BeCu2PbSe4 (Aem2)

BeCu2PbSe4 was derived from BeCu2GeSe4 (I-42m; itself a constructed crystal) by replacing Ge by Pb, then rearranging the Be and Cu atoms into a pattern of space group Aem2.

Method
The geometry is from r2SCAN (VASP, 500 eV cutoff) under symmetry constraints. Single-point runs followed with the hybrid HSE06 (VASP). Values from PBEsol (VASP) and the machine-learned potential MACE-MPA-0 follow a separate relaxation.

Computing times, on virtual CPUs of a shared Intel Xeon server
Method | k-points | One run
r2SCAN (VASP) | 5×5×4 | not given
r2SCAN (GPAW) | 5×5×4 | 15 min on 8 CPUs
PBEsol (VASP) | 5×5×4 | not given
mBEEF (VASP) | 5×5×4 | not given
HSE06 (VASP) | 6×6×4 | not given
MACE-MPA-0 | n/a | under 1 s on 1 CPU
One run is the wall time to compute the 16-atom cell from scratch, at fixed geometry with those k-points, plus any analysis of its bands, orbitals and charges, which differs between methods. HSE06 (VASP) takes its exact exchange from every second k-point along each axis.

HSE06 tends to make a metal's bands too wide and its moments too large, so a GGA is often nearer to measurement. The density of states is a broadened average over interpolated bands, and can be 20% or more from the value at the Fermi level itself.

Properties
Property | Method and value
Formation energy (eV/atom) | r2SCAN gives −0.414, PBEsol gives −0.305, MACE-MPA-0 gives −0.335
Volume per atom (Å³) | r2SCAN gives 22.44, PBEsol gives 21.94, MACE-MPA-0 gives 22.93
Bulk modulus (GPa) | MACE-MPA-0 gives 53
Density of states within 0.4 eV of E_F (states/eV per atom) | r2SCAN gives 0.35, HSE06 gives 0.14, PBEsol gives 0.38

It has no band gap in r2SCAN, and the states at the Fermi level are mainly Se p and Cu d. It has none in HSE06 either.

Stability
At 0 K, MACE-MPA-0 finds no imaginary vibration at the zone centre. In r2SCAN another ordering, of space group Fmm2, lies 12 meV/atom lower.

Structure
{"space_group": "Aem2 (No. 39)", "abc_angstrom": [7.938, 7.915, 11.43], "angles": [90, 90, 90], "sites": [["Cu", "4c", 0.7354, 0.25, 0.2498], ["Be", "4b", 0.5, 0, 0.0065], ["Cu", "4a", 0, 0, 0.4953], ["Pb", "4c", 0.249, 0.25, 0.25], ["Se", "8d", 0.7398, 0.026, 0.1084], ["Se", "4c", 0.5218, 0.25, 0.4006], ["Se", "4c", 0.0318, 0.25, 0.881]]}